Relaxed structures from a DFT study of Al on Hf's site next to interstitial H in HfO2 (P21/c)

They can include metastable forms, forms that only their symmetry keeps from distorting, and reference structures, such as a clean host or a free molecule. Many lattices were held, and may come from another functional. Learned potentials proposed many of the starting structures, and made any amorphous part.

A supercell with the defect (1 Al, 1 H, 31 Hf and 64 O atoms), relaxed in r2SCAN:
97
Lattice="1.7293 0 -10.4475 9.3624 0 5.2101 -5.1136 -10.3633 0.0068" pbc="T T T"
O -1.309 -8.662 -9.656
Hf 0.389 -2.38 -9.373
Hf -2.531 -10.11 -8.925
O -0.776 -6.056 -8.634
O 4.319 -0.871 -8.643
O 1.072 -3.829 -7.955
O 1.035 -9.028 -7.947
O 1.543 -6.513 -7.727
O 1.534 -1.3 -7.731
O -1.78 -9.489 -7.031
O 3.363 -4.324 -7.03
Hf -0.03 -5.39 -6.758
Hf 5.064 -0.214 -6.763
Hf 5.063 -5.44 -6.704
Hf 2.184 -7.995 -6.317
Hf 2.192 -2.798 -6.327
Hf 7.289 -2.823 -6.303
O 3.926 -6.974 -6.037
O -1.177 -6.902 -6.024
O 3.909 -1.729 -6.033
O 5.684 -9.118 -5.374
O 0.631 -9.106 -5.33
O 5.737 -3.972 -5.326
O 0.628 -3.911 -5.336
O 1.127 -6.427 -5.107
O 1.124 -1.252 -5.123
O 6.218 -1.261 -5.12
O 6.116 -6.559 -4.995
Al 4.656 -7.792 -4.469
O -2.179 -8.635 -4.426
O 2.988 -8.642 -4.438
O 2.974 -3.524 -4.447
O 8.038 -3.473 -4.426
Hf -0.465 -7.556 -4.141
Hf -0.457 -2.352 -4.149
Hf 4.669 -2.371 -4.135
Hf -3.349 -10.132 -3.713
Hf 1.775 -10.121 -3.717
Hf 6.824 -5.021 -3.682
Hf 1.725 -4.931 -3.723
O 3.519 -6.286 -3.424
O -1.629 -6.051 -3.405
O 3.471 -0.886 -3.425
O 8.596 -0.856 -3.445
H 3.001 -7.053 -3.126
O 5.309 -8.849 -2.853
O 0.182 -9.026 -2.721
O 0.198 -3.856 -2.744
O 5.277 -3.833 -2.72
O 0.71 -6.519 -2.506
O 0.676 -1.349 -2.515
O 5.8 -1.323 -2.51
O 5.906 -6.321 -2.295
O 2.532 -4.326 -1.867
O -2.618 -9.494 -1.81
O 2.507 -9.458 -1.835
O 7.663 -4.248 -1.832
Hf 9.338 -0.181 -1.564
Hf -0.888 -5.406 -1.52
Hf 4.276 -5.398 -1.459
Hf 4.218 -0.22 -1.536
Hf 1.305 -7.997 -1.066
Hf 6.422 -7.944 -1.136
Hf 1.342 -2.82 -1.099
Hf 6.453 -2.796 -1.102
O -2.085 -6.892 -0.794
O 3.036 -6.894 -0.807
O 3.049 -1.729 -0.812
O 8.161 -1.67 -0.817
O 4.872 -9.094 -0.154
O -0.258 -9.113 -0.108
O -0.233 -3.931 -0.124
O 4.888 -3.922 -0.098
O 0.237 -6.445 0.112
O 0.244 -1.258 0.096
O 5.353 -1.258 0.106
O 5.33 -6.443 0.189
O 2.061 -8.655 0.801
O 2.087 -3.484 0.784
O 7.197 -3.459 0.79
Hf -1.334 -7.555 1.092
Hf 3.776 -7.56 1.102
Hf 3.784 -2.364 1.096
Hf 0.875 -10.154 1.529
Hf 0.899 -4.968 1.526
Hf 6.007 -4.949 1.546
O 2.608 -6.064 1.82
O 7.716 -0.873 1.787
O 4.44 -9.034 2.478
O 4.435 -3.843 2.51
O 4.911 -1.332 2.72
O 4.917 -6.504 2.783
O 1.621 -9.514 3.409
O 6.766 -4.307 3.414
Hf 8.464 -0.242 3.671
Hf 5.561 -7.992 4.143
O 7.285 -1.735 4.396

A supercell with the defect (1 Al, 1 H, 31 Hf and 64 O atoms), relaxed in HSE06:
97
Lattice="1.7293 0 -10.4475 9.3624 0 5.2101 -5.1136 -10.3633 0.0068" pbc="T T T"
O -1.298 -8.679 -9.676
Hf 0.384 -2.38 -9.372
Hf -2.525 -10.109 -8.925
O -0.786 -6.072 -8.616
O 4.311 -0.886 -8.624
O 1.045 -9.028 -7.953
O 1.083 -3.829 -7.96
O 1.533 -6.51 -7.717
O 1.522 -1.294 -7.72
O -1.767 -9.472 -7.05
O 3.374 -4.31 -7.043
Hf -0.035 -5.391 -6.757
Hf 5.062 -0.215 -6.762
Hf 5.061 -5.442 -6.704
Hf 2.191 -7.995 -6.315
Hf 2.196 -2.799 -6.325
Hf 7.293 -2.826 -6.3
O 3.923 -6.964 -6.025
O -1.186 -6.886 -6.007
O 3.898 -1.712 -6.015
O 5.7 -9.121 -5.391
O 0.645 -9.106 -5.336
O 5.747 -3.974 -5.331
O 0.638 -3.91 -5.341
O 1.116 -6.428 -5.097
O 1.11 -1.254 -5.113
O 6.206 -1.265 -5.11
O 6.116 -6.562 -4.994
Al 4.67 -7.804 -4.48
O 2.978 -3.531 -4.459
O 3 -8.653 -4.45
O -2.169 -8.65 -4.446
O 8.049 -3.489 -4.442
Hf -0.47 -7.554 -4.14
Hf -0.461 -2.353 -4.147
Hf 4.663 -2.37 -4.133
Hf -3.343 -10.129 -3.716
Hf 1.779 -10.119 -3.716
Hf 6.825 -5.023 -3.679
Hf 1.727 -4.929 -3.721
O 3.505 -6.28 -3.411
O -1.64 -6.067 -3.388
O 3.462 -0.899 -3.409
O 8.585 -0.872 -3.426
H 3.008 -7.062 -3.131
O 5.328 -8.845 -2.87
O 0.193 -9.026 -2.728
O 0.206 -3.857 -2.749
O 5.286 -3.832 -2.726
O 0.698 -6.516 -2.496
O 0.664 -1.348 -2.506
O 5.788 -1.321 -2.5
O 5.899 -6.314 -2.286
O 2.538 -4.31 -1.879
O -2.606 -9.478 -1.831
O 2.516 -9.444 -1.849
O 7.671 -4.235 -1.848
Hf 9.328 -0.188 -1.559
Hf -0.893 -5.406 -1.519
Hf 4.271 -5.396 -1.458
Hf 4.214 -0.22 -1.535
Hf 1.307 -7.998 -1.066
Hf 6.427 -7.943 -1.142
Hf 1.345 -2.82 -1.096
Hf 6.456 -2.799 -1.102
O -2.094 -6.877 -0.777
O 3.027 -6.881 -0.794
O 3.036 -1.712 -0.793
O 8.149 -1.658 -0.799
O 4.884 -9.092 -0.17
O -0.247 -9.112 -0.115
O -0.222 -3.93 -0.129
O 4.898 -3.921 -0.106
O 0.227 -6.448 0.121
O 0.231 -1.261 0.106
O 5.341 -1.26 0.115
O 5.318 -6.442 0.193
O 2.071 -8.67 0.783
O 2.097 -3.497 0.77
O 7.206 -3.475 0.773
Hf -1.339 -7.555 1.093
Hf 3.771 -7.559 1.099
Hf 3.78 -2.362 1.098
Hf 0.878 -10.153 1.53
Hf 0.903 -4.967 1.528
Hf 6.011 -4.948 1.545
O 2.599 -6.078 1.835
O 7.705 -0.889 1.802
O 4.452 -9.035 2.463
O 4.448 -3.843 2.503
O 4.901 -1.329 2.729
O 4.908 -6.503 2.787
O 1.632 -9.499 3.393
O 6.775 -4.293 3.398
Hf 8.459 -0.246 3.67
Hf 5.569 -7.992 4.138
O 7.274 -1.72 4.414

A supercell with the defect (1 Al, 1 H, 31 Hf and 64 O atoms), relaxed in PBEsol:
97
Lattice="1.7293 0 -10.4475 9.3624 0 5.2101 -5.1136 -10.3633 0.0068" pbc="T T T"
O -1.307 -8.66 -9.655
Hf 0.392 -2.374 -9.372
Hf -2.53 -10.109 -8.923
O -0.776 -6.053 -8.635
O 4.32 -0.87 -8.64
O 1.071 -3.83 -7.952
O 1.036 -9.026 -7.943
O 1.543 -6.515 -7.729
O 1.535 -1.305 -7.733
O -1.776 -9.492 -7.029
O 3.364 -4.325 -7.029
Hf -0.028 -5.395 -6.757
Hf 5.069 -0.219 -6.76
Hf 5.068 -5.442 -6.706
Hf 2.18 -7.997 -6.318
Hf 2.189 -2.803 -6.326
Hf 7.288 -2.828 -6.302
O 3.925 -6.974 -6.042
O -1.179 -6.905 -6.025
O 3.909 -1.73 -6.031
O 5.688 -9.121 -5.369
O 0.633 -9.107 -5.326
O 5.737 -3.971 -5.323
O 0.626 -3.91 -5.334
O 1.124 -6.423 -5.11
O 6.218 -1.259 -5.12
O 1.123 -1.249 -5.126
O 6.123 -6.553 -5.004
Al 4.666 -7.781 -4.461
O -2.177 -8.633 -4.425
O 2.978 -8.621 -4.419
O 2.972 -3.517 -4.444
O 8.039 -3.47 -4.422
Hf -0.462 -7.55 -4.139
Hf 4.671 -2.366 -4.134
Hf -0.456 -2.346 -4.149
Hf -3.35 -10.127 -3.712
Hf 1.771 -10.117 -3.713
Hf 6.823 -5.014 -3.682
Hf 1.722 -4.924 -3.722
O 3.505 -6.277 -3.424
O -1.629 -6.047 -3.406
O 3.471 -0.883 -3.424
O 8.598 -0.849 -3.447
H 2.968 -7.079 -3.204
O 5.312 -8.858 -2.843
O 0.183 -9.024 -2.717
O 0.196 -3.853 -2.74
O 5.276 -3.834 -2.717
O 0.709 -6.52 -2.507
O 0.677 -1.349 -2.517
O 5.8 -1.325 -2.511
O 5.899 -6.333 -2.308
O 2.532 -4.325 -1.866
O -2.615 -9.496 -1.809
O 2.507 -9.465 -1.827
O 7.66 -4.256 -1.828
Hf 9.342 -0.187 -1.562
Hf -0.886 -5.41 -1.52
Hf 4.273 -5.409 -1.462
Hf 4.222 -0.224 -1.534
Hf 1.305 -8.001 -1.066
Hf 6.421 -7.95 -1.135
Hf 1.34 -2.825 -1.099
Hf 6.449 -2.803 -1.102
O -2.084 -6.895 -0.796
O 3.035 -6.898 -0.802
O 3.048 -1.73 -0.81
O 8.161 -1.675 -0.819
O -0.257 -9.114 -0.104
O 4.872 -9.094 -0.148
O -0.232 -3.931 -0.12
O 4.887 -3.925 -0.097
O 0.238 -6.443 0.111
O 0.245 -1.258 0.095
O 5.353 -1.257 0.105
O 5.332 -6.442 0.183
O 2.061 -8.65 0.807
O 2.088 -3.481 0.785
O 7.196 -3.455 0.792
Hf -1.331 -7.551 1.092
Hf 3.779 -7.555 1.105
Hf 3.787 -2.36 1.096
Hf 0.873 -10.149 1.531
Hf 0.896 -4.962 1.525
Hf 6.005 -4.944 1.544
O 2.608 -6.058 1.82
O 7.716 -0.868 1.788
O 4.44 -9.034 2.483
O 4.436 -3.843 2.513
O 4.913 -1.333 2.72
O 4.919 -6.506 2.776
O 1.62 -9.518 3.419
O 6.765 -4.311 3.417
Hf 8.467 -0.246 3.674
Hf 5.561 -7.997 4.141
O 7.286 -1.739 4.396

A supercell with the defect (1 Al, 1 H, 31 Hf and 64 O atoms), relaxed in RPBE:
97
Lattice="1.7293 0 -10.4475 9.3624 0 5.2101 -5.1136 -10.3633 0.0068" pbc="T T T"
O -1.327 -8.631 -9.62
Hf 0.394 -2.381 -9.375
Hf -2.536 -10.112 -8.923
O -0.754 -6.02 -8.67
O 4.339 -0.84 -8.673
O 1.019 -9.024 -7.935
O 1.055 -3.829 -7.946
O 1.558 -6.52 -7.738
O 1.55 -1.311 -7.744
O -1.806 -9.526 -6.994
O 3.341 -4.357 -6.999
Hf -0.025 -5.393 -6.759
Hf 5.067 -0.213 -6.763
Hf 5.067 -5.438 -6.705
Hf 2.181 -7.994 -6.315
Hf 2.188 -2.8 -6.326
Hf 7.285 -2.821 -6.302
O 3.944 -7 -6.066
O -1.157 -6.939 -6.061
O 3.934 -1.765 -6.066
O 5.67 -9.122 -5.355
O 0.617 -9.109 -5.319
O 5.724 -3.975 -5.315
O 0.611 -3.913 -5.327
O 1.14 -6.421 -5.118
O 6.233 -1.254 -5.129
O 1.142 -1.246 -5.135
O 6.125 -6.556 -5.002
Al 4.66 -7.778 -4.452
O -2.2 -8.602 -4.39
O 2.97 -8.605 -4.399
O 2.96 -3.5 -4.418
O 8.015 -3.437 -4.39
Hf -0.455 -2.348 -4.153
Hf -0.462 -7.555 -4.141
Hf 4.676 -2.371 -4.136
Hf -3.354 -10.132 -3.709
Hf 1.773 -10.119 -3.714
Hf 6.823 -5.018 -3.682
Hf 1.719 -4.928 -3.721
O 3.526 -6.27 -3.45
O 3.49 -0.857 -3.457
O 8.622 -0.821 -3.481
O -1.607 -6.014 -3.441
H 2.987 -7.051 -3.199
O 5.288 -8.853 -2.834
O 0.167 -9.022 -2.711
O 0.182 -3.85 -2.734
O 5.259 -3.835 -2.71
O 0.723 -6.524 -2.515
O 0.693 -1.351 -2.525
O 5.817 -1.328 -2.52
O 5.902 -6.344 -2.324
O -2.639 -9.528 -1.775
O 2.487 -9.494 -1.798
O 2.514 -4.351 -1.84
O 7.642 -4.282 -1.797
Hf 9.35 -0.177 -1.57
Hf -0.885 -5.406 -1.522
Hf 4.275 -5.405 -1.463
Hf 4.223 -0.22 -1.537
Hf 1.304 -7.997 -1.065
Hf 6.416 -7.947 -1.132
Hf 1.338 -2.819 -1.098
Hf 6.448 -2.796 -1.1
O 8.183 -1.7 -0.851
O -2.064 -6.926 -0.829
O 3.051 -6.92 -0.827
O 3.071 -1.761 -0.843
O -0.272 -9.116 -0.098
O 4.854 -9.096 -0.137
O -0.248 -3.934 -0.114
O 4.872 -3.928 -0.088
O 0.252 -6.439 0.102
O 0.262 -1.254 0.086
O 5.368 -1.254 0.097
O 5.348 -6.442 0.177
O 2.038 -8.619 0.839
O 2.065 -3.452 0.815
O 7.174 -3.423 0.825
Hf -1.328 -7.555 1.091
Hf 3.781 -7.559 1.105
Hf 3.788 -2.364 1.095
Hf 0.871 -10.153 1.532
Hf 0.894 -4.968 1.526
Hf 6.001 -4.948 1.548
O 2.63 -6.029 1.791
O 7.74 -0.833 1.754
O 4.424 -9.03 2.495
O 4.416 -3.841 2.522
O 4.927 -1.337 2.712
O 4.933 -6.508 2.772
O 1.598 -9.549 3.448
O 6.741 -4.343 3.45
Hf 8.469 -0.24 3.674
Hf 5.556 -7.993 4.148
O 7.309 -1.772 4.361
